Relaxed structures from a DFT study of an O vacancy near the interface of amorphous ZrO2 on amorphous Al2O3

They can include metastable forms and reference structures, such as a clean host or a free molecule. Learned potentials proposed many of the starting structures, and made any amorphous part.

A periodic cell (Al52O157Zr40, charge +2), relaxed in r2SCAN:
249
Lattice="11 0 0 0 11 0 0 0 23.5601" pbc="T T T"
Al 3.159 7.141 0.131
O 0.633 4.449 0.196
Zr 10.939 6.492 0.294
Zr 4.563 2.187 0.411
Zr 1.016 9.441 0.392
O 6.966 7.195 0.487
O 2.243 0.106 0.571
O 9.528 3.053 0.576
O 3.665 5.42 0.559
Zr 8.072 1.712 0.816
Zr 4.399 9.952 1.028
O 9.967 8.215 1.121
Zr 7.93 8.867 1.094
O 1.589 7.546 1.307
O 8.572 10.866 1.347
O 4.301 7.79 1.393
O 7.386 4.954 1.581
O 0.794 1.894 1.676
O 6.235 9.828 1.745
Zr 5.317 5.777 1.858
O 4.313 1.013 1.963
O 4.956 3.634 1.961
O 10.146 5.775 2.128
Zr 10.96 3.731 2.221
O 0.667 9.826 2.396
O 6.917 1.569 2.557
O 3.258 9.842 2.717
Zr 2.045 0.574 2.777
O 1.596 4.318 3.049
Zr 10.588 8.106 3.101
O 8.417 8.946 3.137
Zr 2.937 7.919 3.309
Zr 8.252 5.324 3.398
O 3.909 6.138 3.361
O 6.618 6.696 3.353
Zr 7.375 10.77 3.514
Zr 5.171 2.371 3.566
O 9.468 3.595 3.633
O 1.192 7.08 3.934
O 3.3 1.567 4.1
O 9.062 0.738 4.169
O 6.907 3.885 4.202
O 9.358 6.963 4.394
O 0.967 0.761 4.47
O 5.993 9.535 4.46
Zr 2.65 4.967 4.597
O 4.385 3.888 4.683
Zr 7.424 7.929 4.876
Zr 8.341 2.489 5.039
O 10.866 8.986 4.988
O 6.492 1.387 5.109
O 3.397 8.362 5.217
Zr 10.393 10.866 5.521
O 1.78 3.386 5.62
O 8.417 9.71 5.619
O 7.51 5.95 5.668
Zr 2.359 1.42 5.977
Zr 5.809 4.745 5.968
O 1.599 5.913 6.148
Zr 10.9 7.147 6.056
Zr 4.765 9.456 6.173
O 4.167 0.431 6.306
O 10.04 1.964 6.278
O 10.19 5.181 6.295
O 4.159 5.904 6.42
O 7.7 3.449 6.72
O 6.495 8.302 6.67
O 1.33 10.872 6.763
O 4.868 3.261 7.184
Zr 0.747 4.129 7.208
Zr 5.78 1.429 7.435
O 1.099 8.093 7.442
Zr 8.491 5.254 7.527
O 7.802 0.807 7.626
Zr 2.889 6.923 7.639
O 9.354 7.35 7.62
Zr 7.828 9.688 7.566
O 9.951 10.463 7.571
O 1.636 2.347 7.919
O 5.841 10.365 7.931
O 6.433 5.326 7.953
O 3.759 8.766 7.99
Zr 9.563 1.617 8.256
O 10.035 3.735 8.424
Zr 0.793 9.893 8.436
O 1.561 5.471 8.529
O 4.041 1.035 8.919
Zr 5.125 4.242 9.015
O 6.222 2.449 9.204
O 4.117 6.087 9.399
O 0.057 0.77 9.508
O 8.458 9.319 9.48
O 8.643 5.605 9.554
Zr 4.358 10.075 9.554
Zr 2.304 1.81 9.794
O 3.256 3.666 9.789
O 2.235 10.444 9.845
Zr 9.527 7.466 9.879
O 0.109 8.742 10.035
O 8.955 2.184 10.122
O 5.841 8.531 10.148
O 2.33 7.444 10.292
Zr 2.159 5.37 10.465
Zr 9.66 4.074 10.598
O 0.868 3.751 10.671
O 5.894 10.989 10.697
Zr 4.541 7.29 11.049
Zr 5.694 1.935 11.1
O 5.661 4.093 11.052
O 10.726 6.093 11.09
Zr 7.362 9.66 11.158
Zr 10.252 0.873 11.441
O 3.785 1.637 11.503
Zr 1.617 8.982 11.535
O 3.737 9.136 11.481
O 8.519 7.866 11.56
O 1.347 1.48 11.784
O 8.302 0.364 11.959
O 8.329 4.519 12.134
O 10.203 2.754 12.243
O 3.298 5.928 12.186
O 6.227 6.599 12.195
Al 6.606 4.87 12.252
O 0.004 10.132 12.29
Al 0.91 3.213 12.4
Al 2.798 1.276 12.941
O 6.558 2.161 12.931
Al 10.839 6.31 12.866
O 1.209 7.473 13.043
Al 7.641 7.367 13.073
O 7.049 9.111 13.126
O 0.683 4.795 13.304
O 2.161 10.521 13.423
Al 8.232 1.443 13.501
O 2.247 2.928 13.594
O 9.181 6.376 13.683
Al 2.774 6.614 13.758
O 4.272 0.676 13.935
O 9.924 0.83 13.873
O 6.73 4.691 14.021
Al 0.375 10.727 14.028
Al 8.509 4.631 14.119
O 3.617 8.206 14.15
Al 5.706 1.567 14.394
Al 3.593 10.012 14.399
O 8.787 2.918 14.485
O 4.447 5.901 14.625
O 7.146 0.526 14.688
Al 7.019 9.764 14.743
Al 1.611 4.077 14.912
O 6.866 7.312 14.862
Al 5.06 7.553 15.049
O 0.935 1.181 15.164
Al 10.317 2.167 15.177
Al 5.484 4.663 15.228
O 2.062 5.835 15.292
O 5.345 9.516 15.345
O 10.874 9.667 15.332
O 5.26 2.914 15.443
O 10.976 3.885 15.7
O 8.303 9.184 15.787
O 8.516 5.283 15.985
Al 8.283 7.311 16.048
O 3.133 10.612 16.073
O 2.487 3.087 16.23
Al 2.278 1.227 16.281
O 10.077 7.147 16.336
O 9.652 1.208 16.511
Al 9.403 10.407 16.502
Al 0.204 8.505 16.588
Al 10.353 5.324 16.712
O 4.429 7.363 16.744
Al 2.785 6.493 16.795
Al 4.733 10.381 16.836
O 5.849 4.815 17.038
O 5.401 0.897 17.128
Al 5.534 2.59 17.215
O 1.801 8 17.261
O 7.307 2.859 17.468
Al 7.681 4.654 17.451
O 7.367 7.162 17.63
Al 8.48 1.593 17.728
O 10.447 9.703 17.752
O 8.037 10.899 17.806
O 0.653 5.92 17.896
O 2.526 1.334 18.008
Al 2.569 3.368 17.973
O 3.21 5.251 18.017
Al 5.655 7.679 17.973
O 5.49 9.434 18.14
O 9.606 4.408 18.151
O 4.354 3.158 18.552
Al 4.917 4.988 18.648
Al 1.426 7.454 18.947
Al 6.935 10.171 18.924
O 1.138 3.531 19.06
O 7.505 5.022 19.2
O 9.082 2.006 19.31
Al 0.033 4.981 19.3
O 5.366 6.622 19.319
Al 10.638 10.236 19.43
Al 7.835 6.844 19.487
Al 2.495 0.598 19.605
O 7.541 8.723 19.706
O 0.725 0.576 19.803
Al 8.732 3.773 19.753
O 0.405 8.687 19.805
O 9.53 6.644 19.86
O 2.855 7.739 20.032
O 6.625 0.371 20.235
O 0.95 6.221 20.321
Al 0.757 2.372 20.417
O 5.186 4.458 20.441
O 3.619 10.534 20.471
O 9.349 10.67 20.549
O 2.553 2.051 20.565
Al 3.842 3.221 20.625
Al 8.193 1.224 20.697
O 10.257 4.016 20.73
Al 10.679 7.462 20.836
O 7.729 2.998 21.004
Al 2.589 6.259 21.121
Al 5.596 6.038 21.236
O 7.147 6.881 21.241
Al 3.771 8.765 21.247
Al 5.144 0.205 21.341
O 2.843 4.5 21.402
Al 7.086 8.624 21.426
O 4.968 2.17 21.502
O 5.474 9.306 21.537
Al 6.291 3.379 21.841
O 4.186 6.925 21.899
O 0.337 2.347 22.165
Al 9.407 10.556 22.329
O 8.405 0.986 22.449
O 10.918 8.052 22.441
Al 10.26 3.782 22.633
O 6.259 4.982 22.608
O 8.236 9.248 22.596
O 1.825 6.315 22.734
O 9.338 5.442 22.91
O 2.961 8.883 22.946
O 4.905 0.272 23.108
O 10.96 10.894 23.052
Al 2.395 4.511 23.199
Al 1.193 1.485 23.512
O 6.498 2.587 23.457
O 2.686 2.742 23.461
Al 7.653 5.66 23.495

A periodic cell (Al52O157Zr40), relaxed in r2SCAN:
249
Lattice="11 0 0 0 11 0 0 0 23.5601" pbc="T T T"
O 6.553 2.622 0.019
Al 3.194 7.195 0.148
O 0.664 4.511 0.156
Zr 10.989 6.572 0.268
O 6.851 7.22 0.398
Zr 1.055 9.496 0.428
Zr 4.588 2.238 0.452
O 2.296 0.166 0.606
O 9.559 3.067 0.561
O 3.681 5.475 0.554
Zr 8.142 1.684 0.885
O 10.135 8.399 1.023
O 8.817 10.812 0.998
Zr 4.508 9.996 1.11
Zr 7.991 8.727 1.198
O 1.69 7.56 1.275
O 4.35 7.843 1.419
O 7.357 5.009 1.507
O 0.826 1.934 1.673
O 6.35 9.938 1.803
Zr 5.332 5.881 1.876
O 4.386 1.059 2.002
O 4.951 3.682 1.977
O 10.278 5.828 2.129
Zr 10.985 3.784 2.196
O 0.776 9.837 2.424
O 7.016 1.573 2.62
Zr 2.074 0.601 2.788
O 3.335 9.889 2.775
O 1.64 4.301 3.053
Zr 10.409 8.086 3.065
Zr 8.361 5.484 3.207
O 8.468 9.141 3.221
O 6.615 6.777 3.342
Zr 2.833 7.978 3.317
O 3.858 6.221 3.368
Zr 5.209 2.439 3.576
O 9.476 3.651 3.575
Zr 7.29 10.772 3.684
O 1.115 7.083 3.984
O 3.329 1.599 4.125
O 9.053 0.785 4.181
O 6.876 3.93 4.194
O 0.98 0.787 4.484
O 9.315 6.991 4.473
O 5.92 9.481 4.512
Zr 2.655 4.993 4.587
O 4.377 3.927 4.701
Zr 7.399 7.922 4.93
Zr 8.337 2.576 4.974
O 10.825 9.017 5.006
O 6.486 1.4 5.15
O 3.309 8.381 5.246
Zr 10.378 10.89 5.495
O 1.777 3.394 5.627
O 8.32 9.782 5.642
O 7.433 6.013 5.769
Zr 2.367 1.433 5.982
Zr 5.823 4.728 5.991
Zr 10.962 7.168 5.983
O 1.62 5.902 6.163
Zr 4.708 9.42 6.215
O 4.165 0.4 6.309
O 10.029 2.007 6.279
O 10.184 5.239 6.332
O 4.181 5.923 6.468
O 7.695 3.486 6.693
O 6.466 8.306 6.721
O 1.341 10.878 6.78
O 4.843 3.224 7.197
Zr 0.718 4.126 7.193
Zr 5.763 1.396 7.448
Zr 8.464 5.299 7.538
O 1.072 8.07 7.457
Zr 7.81 9.671 7.602
O 9.939 10.471 7.551
O 7.78 0.8 7.676
Zr 2.878 6.886 7.673
O 9.258 7.417 7.67
O 1.601 2.349 7.924
O 6.418 5.261 8.032
O 3.729 8.739 8.033
O 5.817 10.351 7.975
Zr 9.55 1.611 8.237
O 10.009 3.731 8.425
Zr 0.767 9.883 8.416
O 1.551 5.431 8.543
O 3.964 0.998 8.888
Zr 5.091 4.17 9.039
O 6.161 2.38 9.255
O 4.091 6.037 9.416
O 0.034 0.751 9.511
O 8.475 9.371 9.527
O 8.643 5.598 9.57
Zr 4.322 10.071 9.575
Zr 2.257 1.777 9.785
O 3.219 3.629 9.84
Zr 9.513 7.471 9.86
O 2.196 10.412 9.861
O 0.099 8.726 10.034
O 8.95 2.165 10.121
O 5.828 8.508 10.149
O 2.31 7.411 10.292
Zr 2.115 5.337 10.487
O 0.833 3.688 10.644
Zr 9.654 4.045 10.572
O 5.848 10.958 10.727
Zr 4.513 7.262 11.033
O 5.626 4.036 11.09
O 10.743 6.065 11.057
Zr 5.669 1.895 11.199
Zr 7.326 9.63 11.163
Zr 10.207 0.841 11.443
O 3.752 1.558 11.507
Zr 1.586 8.956 11.526
O 3.711 9.105 11.485
O 8.504 7.829 11.551
O 1.312 1.424 11.781
O 8.241 0.367 11.949
O 8.307 4.466 12.11
Al 6.591 4.861 12.228
O 3.295 5.905 12.179
O 6.219 6.581 12.162
O 10.186 2.716 12.261
O 10.943 10.079 12.303
Al 0.892 3.158 12.373
Al 10.845 6.273 12.831
Al 2.761 1.214 12.944
O 6.457 2.064 13.049
O 1.195 7.443 13.036
Al 7.631 7.323 13.064
O 7.073 9.068 13.13
O 0.711 4.764 13.222
O 2.102 10.458 13.417
Al 8.142 1.363 13.519
O 2.217 2.863 13.578
O 9.192 6.317 13.664
Al 2.785 6.579 13.759
O 9.87 0.759 13.874
O 4.197 0.623 13.979
O 6.741 4.72 13.988
Al 0.319 10.65 14.045
Al 8.502 4.558 14.056
O 3.571 8.184 14.154
Al 3.523 9.96 14.4
O 8.709 2.843 14.471
Al 5.64 1.442 14.607
O 4.45 5.919 14.587
O 7.152 0.414 14.708
Al 7.008 9.662 14.76
Al 1.592 4.002 14.87
O 6.843 7.316 14.879
Al 10.27 2.094 15.117
Al 4.982 7.545 15.119
O 0.903 1.102 15.159
Al 5.503 4.715 15.195
O 2.055 5.748 15.229
O 5.32 9.461 15.338
O 5.221 3.002 15.383
O 10.836 9.633 15.415
O 10.905 3.794 15.53
O 8.293 9.151 15.843
O 8.494 5.232 15.958
Al 8.243 7.292 16.076
O 3.069 10.511 16.097
O 2.42 3.007 16.226
Al 2.24 1.153 16.289
O 10.023 7.093 16.415
O 9.646 1.197 16.52
O 5.375 0.923 16.625
Al 10.294 5.199 16.574
Al 9.352 10.409 16.553
Al 0.079 8.483 16.703
O 4.353 7.388 16.792
Al 4.711 10.354 16.787
Al 2.372 6.254 16.913
O 5.893 4.874 17.001
Al 5.535 2.589 17.104
O 7.288 2.841 17.435
Al 7.675 4.629 17.441
O 1.66 7.936 17.384
O 0.779 5.549 17.494
O 7.335 7.213 17.641
Al 8.49 1.62 17.737
O 7.983 10.944 17.813
O 10.373 9.725 17.863
O 2.618 1.25 18.013
Al 2.647 3.305 17.955
O 3.223 5.17 18.035
Al 5.6 7.717 17.971
O 9.652 4.381 18.104
O 5.488 9.517 18.151
O 4.441 3.098 18.412
Al 4.925 4.986 18.582
O 1.221 3.503 19.032
Al 6.951 10.189 18.981
Al 0.19 4.995 19.11
Al 1.671 7.938 19.123
O 7.585 5.046 19.18
O 9.11 2.037 19.304
O 5.371 6.63 19.298
Al 7.884 6.888 19.439
Al 10.606 10.383 19.539
Al 2.546 0.645 19.664
Al 8.841 3.83 19.749
O 9.621 6.752 19.695
O 7.584 8.756 19.73
O 0.762 0.684 19.818
O 0.502 8.916 19.943
O 1.12 6.397 20.02
O 3.052 7.946 20.109
O 6.647 0.465 20.21
O 5.144 4.484 20.328
Al 0.813 2.46 20.442
O 3.694 10.623 20.548
O 2.626 2.118 20.579
Al 8.265 1.242 20.727
Al 3.891 3.287 20.74
O 10.395 4.127 20.664
Al 10.734 7.515 20.742
O 9.357 10.748 20.694
O 7.882 3.073 21.055
Al 2.685 6.336 21.087
Al 5.641 6.024 21.151
O 7.208 6.862 21.187
Al 5.235 0.272 21.394
O 2.844 4.567 21.393
Al 3.909 8.863 21.376
Al 7.168 8.6 21.471
O 5.061 2.243 21.565
O 5.595 9.382 21.562
O 4.278 6.948 21.888
Al 6.455 3.323 21.959
O 0.355 2.41 22.165
O 10.947 8.004 22.36
O 8.276 1.033 22.47
O 6.289 4.969 22.517
Al 10.281 3.845 22.631
O 8.302 9.151 22.635
O 1.87 6.391 22.661
Al 9.315 10.614 22.662
O 9.339 5.464 22.9
O 3.053 8.937 22.985
O 0.045 10.95 23.017
O 4.949 0.317 23.148
Al 2.418 4.574 23.19
O 2.726 2.799 23.433
Al 7.636 5.718 23.433
Al 1.201 1.501 23.512

A periodic cell (Al52O157Zr40, charge +2), relaxed in r2SCAN:
249
Lattice="11 0 0 0 11 0 0 0 23.5601" pbc="T T T"
Al 3.2 7.176 0.124
O 0.672 4.507 0.193
Zr 10.978 6.536 0.285
Zr 4.586 2.243 0.41
Zr 1.051 9.486 0.4
O 3.674 5.45 0.548
O 7.065 7.266 0.477
O 2.286 0.147 0.607
O 9.546 3.096 0.572
Zr 8.093 1.76 0.83
O 8.831 10.877 0.942
O 10.041 8.267 1.124
Zr 7.996 8.941 1.076
Zr 4.466 10.003 1.076
O 1.657 7.559 1.269
O 4.36 7.816 1.404
O 7.386 4.99 1.582
O 0.827 1.934 1.679
O 6.343 9.949 1.766
Zr 5.31 5.803 1.879
O 4.358 1.06 1.977
O 4.962 3.667 1.984
O 10.143 5.807 2.125
Zr 10.989 3.774 2.218
O 0.728 9.83 2.417
O 6.994 1.53 2.577
O 3.313 9.874 2.741
Zr 2.075 0.604 2.792
O 1.6 4.346 3.09
Zr 10.57 8.135 3.122
O 8.45 9.024 3.129
Zr 2.927 7.942 3.304
Zr 8.258 5.327 3.389
O 3.898 6.155 3.367
O 6.617 6.702 3.365
Zr 5.198 2.384 3.565
O 9.482 3.607 3.623
Zr 7.311 10.757 3.682
O 1.173 7.115 3.926
O 3.328 1.576 4.123
O 9.076 0.737 4.156
O 6.912 3.872 4.199
O 9.331 6.971 4.394
O 0.987 0.766 4.488
O 5.94 9.463 4.479
Zr 2.674 4.975 4.639
O 4.401 3.884 4.696
Zr 7.409 7.902 4.897
Zr 8.356 2.491 5.022
O 10.82 8.987 5.022
O 6.509 1.339 5.098
O 3.36 8.356 5.217
Zr 10.397 10.882 5.522
O 1.811 3.377 5.646
O 8.336 9.76 5.601
O 7.488 5.934 5.687
Zr 2.377 1.402 6.007
Zr 5.803 4.715 6.006
Zr 10.882 7.138 6.072
O 1.58 5.907 6.159
Zr 4.731 9.405 6.217
O 4.173 0.384 6.302
O 10.022 1.954 6.284
O 10.172 5.169 6.298
O 4.138 5.881 6.433
O 7.687 3.431 6.71
O 6.493 8.27 6.691
O 1.324 10.858 6.779
O 4.852 3.215 7.209
Zr 0.726 4.103 7.209
Zr 5.747 1.384 7.507
Zr 8.474 5.227 7.537
O 1.077 8.067 7.463
O 9.325 7.345 7.611
Zr 7.809 9.673 7.583
O 9.928 10.446 7.557
O 7.775 0.788 7.675
Zr 2.857 6.884 7.686
O 1.589 2.319 7.928
O 6.413 5.267 7.988
O 3.738 8.724 8.013
O 5.823 10.32 7.96
Zr 9.548 1.593 8.272
O 10.003 3.712 8.42
Zr 0.763 9.875 8.448
O 1.545 5.419 8.541
O 3.976 0.983 8.878
Zr 5.101 4.173 9.062
O 6.168 2.38 9.275
O 4.099 6.033 9.414
O 0.015 0.725 9.527
O 8.442 9.303 9.491
O 8.632 5.582 9.557
Zr 4.322 10.05 9.586
Zr 2.267 1.774 9.805
O 3.228 3.624 9.823
Zr 9.506 7.444 9.883
O 2.199 10.414 9.857
O 0.085 8.714 10.04
O 8.947 2.163 10.135
O 5.821 8.507 10.156
O 2.304 7.405 10.267
Zr 2.121 5.337 10.496
O 0.841 3.689 10.643
Zr 9.65 4.043 10.598
O 5.854 10.957 10.706
Zr 4.52 7.254 11.046
O 5.625 4.03 11.103
O 10.724 6.058 11.067
Zr 5.685 1.885 11.231
Zr 7.327 9.626 11.164
Zr 10.205 0.847 11.476
O 3.762 1.552 11.508
Zr 1.58 8.947 11.545
O 3.703 9.095 11.48
O 8.512 7.829 11.563
O 1.322 1.432 11.783
O 8.228 0.371 11.954
O 8.303 4.463 12.12
Al 6.588 4.856 12.25
O 3.291 5.911 12.18
O 6.223 6.578 12.166
O 10.198 2.732 12.271
O 10.949 10.084 12.305
Al 0.907 3.168 12.382
Al 10.839 6.274 12.845
Al 2.769 1.22 12.957
O 1.192 7.447 13.03
O 6.453 2.072 13.078
Al 7.627 7.325 13.08
O 7.061 9.073 13.127
O 0.73 4.778 13.222
O 2.106 10.46 13.417
Al 8.134 1.362 13.544
O 2.229 2.874 13.585
O 9.187 6.317 13.673
Al 2.786 6.581 13.771
O 9.874 0.767 13.867
O 4.199 0.629 13.995
O 6.736 4.719 14.009
Al 8.498 4.563 14.086
Al 0.327 10.658 14.055
O 3.567 8.189 14.157
Al 3.519 9.966 14.414
O 8.71 2.845 14.481
Al 5.635 1.45 14.642
O 4.451 5.924 14.588
O 7.143 0.413 14.73
Al 6.997 9.657 14.77
Al 1.6 4.019 14.88
O 6.837 7.332 14.885
Al 10.278 2.109 15.117
Al 4.972 7.55 15.13
O 0.91 1.119 15.153
Al 5.488 4.713 15.21
O 2.062 5.765 15.246
O 5.205 3.005 15.42
O 5.309 9.464 15.361
O 10.835 9.643 15.419
O 10.907 3.814 15.532
O 8.29 9.158 15.85
O 8.489 5.244 15.969
Al 8.234 7.307 16.091
O 3.057 10.526 16.106
O 2.428 3.027 16.239
Al 2.239 1.171 16.295
O 10.015 7.103 16.433
O 9.661 1.21 16.52
Al 10.306 5.221 16.587
Al 9.352 10.421 16.551
O 5.363 0.943 16.677
Al 0.08 8.492 16.706
O 4.321 7.369 16.804
Al 4.694 10.372 16.801
Al 2.409 6.282 16.932
O 5.866 4.858 17.034
Al 5.521 2.614 17.152
Al 7.665 4.649 17.445
O 1.657 7.958 17.404
O 7.282 2.861 17.451
O 0.801 5.566 17.506
O 7.299 7.222 17.646
Al 8.499 1.647 17.726
O 7.984 10.975 17.799
O 10.368 9.729 17.866
O 2.618 1.277 18.02
Al 2.624 3.332 17.967
Al 5.564 7.721 17.988
O 9.663 4.421 18.122
O 3.236 5.172 18.073
O 5.46 9.52 18.16
O 4.426 3.11 18.532
Al 4.946 5.003 18.633
Al 6.934 10.221 18.944
O 1.211 3.518 19.049
Al 0.197 5.014 19.117
Al 1.646 7.963 19.14
O 7.584 5.09 19.173
O 9.103 2.082 19.297
O 5.325 6.643 19.335
Al 7.892 6.923 19.431
Al 10.596 10.4 19.522
Al 2.531 0.656 19.664
Al 8.838 3.872 19.749
O 9.614 6.793 19.74
O 7.594 8.802 19.692
O 0.75 0.697 19.809
O 1.105 6.418 20.042
O 0.489 8.944 19.985
O 3.036 7.957 20.124
O 6.63 0.483 20.192
Al 0.799 2.462 20.444
O 5.258 4.475 20.418
O 2.605 2.118 20.599
Al 3.908 3.269 20.634
O 3.68 10.63 20.553
Al 8.223 1.308 20.693
O 10.39 4.14 20.686
O 9.35 10.814 20.667
Al 10.732 7.541 20.787
O 7.838 3.128 21.031
Al 2.683 6.342 21.071
Al 5.651 6.083 21.199
O 7.202 6.924 21.174
Al 5.221 0.303 21.375
O 2.894 4.574 21.351
Al 7.176 8.66 21.415
Al 3.897 8.89 21.371
O 5.035 2.238 21.544
O 5.59 9.401 21.576
Al 6.373 3.446 21.863
O 4.262 6.977 21.923
O 0.349 2.416 22.177
O 8.283 1.105 22.439
O 10.951 8.028 22.427
Al 10.282 3.846 22.625
O 6.301 5.06 22.597
O 8.318 9.247 22.569
Al 9.348 10.709 22.557
O 1.862 6.365 22.652
O 9.364 5.474 22.903
O 3.039 8.946 23
O 0.062 10.952 22.997
O 4.947 0.327 23.142
Al 2.42 4.562 23.152
O 2.714 2.79 23.431
Al 1.213 1.509 23.508
O 6.524 2.692 23.509
Al 7.69 5.708 23.508

A periodic cell (Al52O157Zr40), relaxed in r2SCAN:
249
Lattice="11 0 0 0 11 0 0 0 23.5601" pbc="T T T"
O 0.692 4.506 0.137
Zr 0 6.551 0.147
Al 3.252 7.131 0.082
Zr 4.612 2.247 0.429
Zr 1.091 9.458 0.38
O 9.6 3.08 0.522
O 3.709 5.405 0.541
O 7.073 7.264 0.465
O 2.293 0.141 0.573
Zr 8.119 1.773 0.824
Zr 4.472 9.971 1.041
O 10.085 8.281 1.052
Zr 8.026 8.914 1.081
O 1.652 7.538 1.261
O 4.363 7.762 1.408
O 8.598 10.923 1.41
O 7.416 4.991 1.571
O 0.847 1.936 1.668
O 6.299 9.817 1.771
Zr 5.328 5.777 1.872
O 4.324 1.062 1.991
O 4.987 3.661 2.004
O 10.199 5.854 2.107
Zr 10.998 3.802 2.16
O 0.757 9.794 2.396
O 6.944 1.599 2.573
O 3.325 9.857 2.708
Zr 2.083 0.589 2.768
O 1.607 4.313 3.086
Zr 10.629 8.038 3.06
O 8.492 8.931 3.126
Zr 2.959 7.918 3.253
Zr 8.273 5.331 3.38
O 3.928 6.129 3.373
O 6.642 6.699 3.364
Zr 7.412 10.779 3.487
Zr 5.186 2.372 3.594
O 9.484 3.594 3.566
O 1.238 7.049 3.917
O 3.303 1.583 4.123
O 9.09 0.737 4.178
O 6.935 3.912 4.215
O 9.376 6.938 4.395
O 0.99 0.739 4.475
O 6.037 9.542 4.46
Zr 2.66 4.986 4.622
O 4.403 3.896 4.712
Zr 7.448 7.934 4.874
Zr 8.357 2.496 5.022
O 10.887 8.954 4.969
O 6.515 1.398 5.107
O 3.422 8.384 5.155
Zr 10.41 10.834 5.517
O 8.445 9.697 5.629
O 1.817 3.389 5.662
O 7.497 5.973 5.717
Zr 2.357 1.403 5.99
Zr 5.812 4.743 6.008
Zr 10.894 7.143 6.07
O 1.594 5.916 6.175
Zr 4.769 9.44 6.156
O 4.174 0.413 6.285
O 10.033 1.955 6.282
O 10.184 5.168 6.297
O 4.154 5.91 6.455
O 7.702 3.451 6.714
O 6.504 8.308 6.669
O 1.318 10.854 6.78
O 4.859 3.24 7.217
Zr 0.733 4.122 7.223
Zr 5.755 1.407 7.49
Zr 8.481 5.244 7.541
O 1.093 8.084 7.46
O 9.36 7.335 7.636
Zr 7.819 9.697 7.574
O 9.937 10.455 7.572
O 7.79 0.81 7.668
Zr 2.873 6.9 7.698
O 1.555 2.32 7.936
O 5.827 10.349 7.944
O 6.418 5.274 8.003
O 3.753 8.744 7.979
Zr 9.569 1.611 8.265
O 10.003 3.737 8.43
Zr 0.757 9.876 8.459
O 1.54 5.447 8.559
O 3.956 0.994 8.859
Zr 5.101 4.184 9.071
O 6.156 2.386 9.283
O 4.098 6.047 9.443
O 0.003 0.731 9.543
O 8.413 9.305 9.493
O 8.608 5.598 9.57
Zr 4.311 10.059 9.557
Zr 2.254 1.779 9.801
O 3.213 3.639 9.813
O 2.192 10.427 9.85
Zr 9.483 7.459 9.902
O 0.073 8.716 10.047
O 8.95 2.183 10.136
O 5.798 8.515 10.162
O 2.303 7.423 10.285
Zr 2.124 5.35 10.511
O 0.823 3.722 10.649
Zr 9.625 4.069 10.617
O 5.827 10.967 10.691
O 5.603 4.031 11.119
O 10.681 6.08 11.089
Zr 4.492 7.283 11.082
Zr 5.669 1.888 11.248
Zr 7.295 9.639 11.175
Zr 10.17 0.88 11.49
O 3.738 1.569 11.491
O 3.688 9.127 11.479
O 8.48 7.858 11.586
Zr 1.564 8.97 11.572
O 1.298 1.454 11.776
O 8.175 0.402 11.944
O 8.263 4.464 12.133
O 3.264 5.934 12.214
O 6.197 6.589 12.184
O 10.189 2.762 12.29
Al 6.55 4.864 12.277
O 10.919 10.11 12.294
Al 0.897 3.194 12.381
Al 2.743 1.241 12.947
Al 10.805 6.299 12.866
O 1.155 7.477 13.035
O 6.401 2.069 13.105
Al 7.587 7.353 13.105
O 7.002 9.103 13.142
O 0.721 4.812 13.218
O 2.085 10.463 13.387
Al 8.071 1.354 13.564
O 2.225 2.914 13.562
O 9.142 6.327 13.677
Al 2.759 6.597 13.823
O 9.815 0.764 13.853
O 4.171 0.651 13.963
O 6.681 4.724 14.032
Al 8.448 4.574 14.124
Al 0.298 10.668 14.053
O 3.548 8.201 14.156
Al 3.508 9.989 14.42
O 8.653 2.844 14.477
Al 5.581 1.431 14.693
O 4.407 5.933 14.651
O 7.093 0.412 14.759
Al 6.913 9.653 14.815
Al 1.555 4.072 14.871
O 6.8 7.362 14.902
O 0.866 1.168 15.081
Al 10.231 2.126 15.092
Al 4.929 7.574 15.185
Al 5.454 4.717 15.27
O 1.988 5.815 15.287
O 5.221 9.5 15.398
O 10.81 9.645 15.405
O 5.193 2.994 15.479
O 10.845 3.838 15.49
O 8.253 9.162 15.843
O 8.439 5.241 15.971
O 2.965 10.594 16.032
Al 8.219 7.311 16.103
Al 2.192 1.242 16.237
O 2.374 3.112 16.193
O 9.999 7.089 16.395
O 9.634 1.22 16.502
Al 9.323 10.422 16.528
Al 10.249 5.199 16.609
O 5.259 0.885 16.72
Al 0.07 8.471 16.711
O 4.381 7.443 16.864
Al 2.238 6.273 17.041
Al 4.503 10.319 16.952
O 5.871 4.908 17.06
Al 5.477 2.54 17.202
O 1.649 7.966 17.368
O 7.23 2.842 17.482
Al 7.657 4.638 17.489
O 0.704 5.516 17.556
Al 8.487 1.654 17.733
O 7.354 7.218 17.69
O 10.315 9.704 17.823
O 7.977 10.981 17.802
O 2.537 1.436 17.938
Al 2.554 3.326 17.963
Al 5.629 7.719 18.037
O 9.567 4.35 18.093
O 3.2 5.165 18.065
O 5.544 9.505 18.193
O 4.412 3.127 18.541
Al 4.907 5.007 18.625
Al 2.181 8.889 18.858
Al 6.982 10.203 18.979
O 1.167 3.52 19.105
Al 0.143 5.023 19.215
O 7.589 5.095 19.227
O 9.063 2.059 19.314
O 5.325 6.624 19.363
Al 10.662 10.371 19.431
Al 2.595 0.414 19.452
Al 7.986 6.915 19.465
O 0.76 0.68 19.746
O 9.714 6.807 19.663
Al 8.793 3.832 19.771
O 7.627 8.783 19.753
O 0.635 8.98 19.851
O 3.018 7.945 20.125
O 1.099 6.202 20.178
O 6.664 0.437 20.263
Al 0.966 2.324 20.4
O 5.298 4.434 20.415
O 2.717 1.967 20.454
Al 3.935 3.196 20.578
Al 10.997 7.532 20.578
O 9.377 10.773 20.554
Al 8.228 1.292 20.723
O 10.255 4.189 20.723
O 3.746 10.608 20.725
Al 2.666 6.32 20.981
O 7.814 3.06 21.072
Al 5.671 6.066 21.177
O 7.255 6.89 21.206
O 2.95 4.517 21.334
Al 5.247 0.275 21.445
Al 3.933 8.856 21.376
Al 7.214 8.622 21.474
O 5.038 2.22 21.587
O 5.639 9.343 21.705
Al 6.345 3.449 21.857
O 4.282 6.951 21.917
O 0.421 2.404 22.112
O 0.018 8.042 22.294
Al 9.486 10.614 22.311
O 8.425 1.002 22.486
Al 10.309 3.837 22.555
O 6.297 5.052 22.607
O 1.923 6.347 22.646
O 8.377 9.278 22.609
O 9.37 5.476 22.927
O 3.08 8.92 23.035
Al 2.455 4.545 23.102
O 0.026 10.941 23.058
O 5.068 0.345 23.219
O 2.734 2.772 23.432
Al 1.244 1.526 23.494
O 6.558 2.686 23.506
Al 7.696 5.708 23.486
